Relaxed structures: Pnma LaLuO3(100) on F-43m ZnSe(110)

1 cell of LaLuO3(100) on 2 of ZnSe(110), with [001] along [001]; the film is strained by −2.3% and −3.8% in the plane and +2.7% along its normal. The learned potential PET-MAD placed the film on the substrate, for up to three pairs of terminations. DFT then relaxed up to 6 Å on each side of the interface, with the rest of the substrate held and the rest of the film rigid, and the same atoms of each slab alone.

The interface (14 La, 14 Lu, 42 O, 20 Se and 20 Zn atoms), relaxed in r2SCAN+rVV10:
110
Lattice="0 5.6447 0 -7.9828 0 0 0 0 53.76" pbc="T T F"
Se -3.995 4.357 6.91
Se -0.003 4.357 6.91
Zn -5.992 3.236 7.542
Zn -2 3.236 7.542
Zn -3.991 5.633 8.979
Zn 0.001 5.633 8.979
Se -5.988 1.408 9.08
Se -1.996 1.408 9.08
Se -3.991 4.252 11.035
Se 0 4.252 11.035
Zn -5.986 2.833 11.078
Zn -1.994 2.833 11.078
Zn -3.991 0 13.048
Zn 0 0 13.048
Se -5.987 1.411 13.048
Se -1.996 1.411 13.048
Zn -5.987 2.822 15.044
Zn -1.996 2.822 15.044
Se -3.991 4.234 15.044
Se 0 4.234 15.044
Zn -3.991 0 17.039
Zn 0 0 17.039
Se -5.987 1.411 17.039
Se -1.996 1.411 17.039
Zn -5.987 2.822 19.035
Zn -1.996 2.822 19.035
Se -3.991 4.234 19.035
Se 0 4.234 19.035
Zn -7.969 0.001 21.028
Zn -4.003 0.001 21.027
Se -5.987 1.421 21.048
Se -1.995 1.392 21.007
Zn -1.994 2.812 22.978
Se -7.978 4.221 23.012
Se -3.994 4.221 23.011
Zn -5.986 2.805 23.069
Se -1.993 1.56 25.041
Zn -3.87 5.618 24.977
Zn -0.112 5.619 24.979
Se -5.984 1.447 25.125
O -3.8 4.701 26.676
O -0.171 4.701 26.677
Lu -3.916 2.768 27.601
Lu -0.049 2.769 27.606
La -5.976 5.458 27.707
O -5.973 3.205 27.986
O -1.982 2.169 28.06
La -1.985 5.526 28.085
O -7.532 1.069 28.923
O -4.415 1.066 28.92
O -3.604 3.877 29.445
O -0.36 3.879 29.445
La -5.971 2.627 30.345
O -1.983 0.514 30.468
Lu -7.974 5.556 30.762
Lu -3.973 5.554 30.76
La -1.982 2.778 30.896
O -5.974 4.903 30.925
O -4.453 1.648 31.911
O -7.49 1.652 31.91
O -3.509 4.458 32.551
O -0.47 4.467 32.553
O -1.978 2.023 33.438
La -5.968 5.611 33.392
Lu -7.964 2.707 33.749
Lu -3.974 2.708 33.749
O -5.971 3.389 34.063
La -1.979 5.445 34.103
O -7.478 0.945 34.938
O -4.435 0.953 34.939
O -3.49 3.767 35.616
O -0.447 3.776 35.615
O -1.978 0.566 36.491
La -5.97 2.622 36.452
Lu -7.964 5.53 36.804
Lu -3.974 5.53 36.804
O -5.968 4.842 37.119
La -1.978 2.792 37.161
O -7.498 1.636 38.003
O -4.462 1.643 38.002
O -3.509 4.458 38.667
O -0.47 4.467 38.668
La -5.968 5.611 39.507
O -1.978 2.023 39.553
Lu -7.964 2.707 39.864
Lu -3.974 2.708 39.864
O -5.971 3.389 40.178
La -1.979 5.445 40.218
O -7.478 0.945 41.054
O -4.435 0.953 41.054
O -3.49 3.767 41.731
O -0.447 3.776 41.73
La -5.963 2.623 42.527
O -1.97 0.561 42.64
Lu -7.952 5.51 42.945
Lu -3.973 5.509 42.944
La -1.97 2.825 43.329
O -5.962 4.822 43.275
O -7.509 1.677 44.077
O -4.418 1.672 44.081
O -3.464 4.38 44.756
O -0.475 4.382 44.758
O -1.97 2.207 45.822
La -5.962 5.518 45.757
Lu -7.853 2.583 45.93
Lu -4.071 2.582 45.931
La -1.97 5.568 46.291
O -5.96 3.366 46.422
O -7.819 0.675 46.869
O -4.104 0.676 46.873

The strained slab of Pnma LaLuO3(100) alone (14 La, 14 Lu and 42 O atoms), relaxed in r2SCAN+rVV10:
70
Lattice="0 5.6447 0 -7.9828 0 0 0 0 33.6" pbc="T T F"
O -3.842 4.726 6.767
O -0.119 4.726 6.769
O -1.98 2.067 7.2
La -5.972 5.487 7.354
Lu -3.874 2.827 7.693
Lu -0.088 2.828 7.694
O -5.972 3.129 7.717
La -1.981 5.545 7.869
O -7.49 1.037 8.87
O -4.454 1.037 8.869
O -3.539 3.745 9.525
O -0.423 3.746 9.526
La -5.971 2.572 10.296
O -1.982 0.567 10.353
Lu -7.977 5.536 10.671
Lu -3.969 5.535 10.67
O -5.974 4.848 10.924
La -1.981 2.773 11.073
O -7.493 1.613 11.898
O -4.448 1.61 11.898
O -3.508 4.444 12.541
O -0.469 4.453 12.543
O -1.977 2.009 13.428
La -5.967 5.597 13.382
Lu -7.964 2.693 13.739
Lu -3.974 2.694 13.739
O -5.971 3.375 14.053
La -1.979 5.431 14.093
O -7.477 0.931 14.929
O -4.435 0.939 14.929
O -3.489 3.753 15.606
O -0.447 3.762 15.605
La -5.97 2.608 16.442
O -1.978 0.552 16.481
Lu -7.963 5.516 16.794
Lu -3.973 5.516 16.795
O -5.968 4.828 17.11
La -1.977 2.778 17.152
O -7.498 1.622 17.993
O -4.461 1.629 17.992
O -3.508 4.444 18.657
O -0.469 4.453 18.658
O -1.977 2.009 19.544
La -5.967 5.597 19.497
Lu -7.964 2.693 19.854
Lu -3.974 2.694 19.855
O -5.971 3.375 20.169
La -1.979 5.431 20.208
O -7.477 0.931 21.044
O -4.435 0.939 21.044
O -3.489 3.753 21.721
O -0.447 3.762 21.721
La -5.963 2.609 22.518
O -1.97 0.547 22.631
Lu -7.951 5.496 22.936
Lu -3.972 5.495 22.934
La -1.969 2.811 23.319
O -5.961 4.808 23.266
O -7.508 1.663 24.067
O -4.418 1.658 24.071
O -3.463 4.366 24.746
O -0.474 4.368 24.748
La -5.961 5.504 25.747
O -1.969 2.193 25.812
Lu -7.852 2.569 25.92
Lu -4.071 2.568 25.922
La -1.97 5.554 26.282
O -5.96 3.352 26.412
O -7.819 0.662 26.859
O -4.104 0.662 26.863
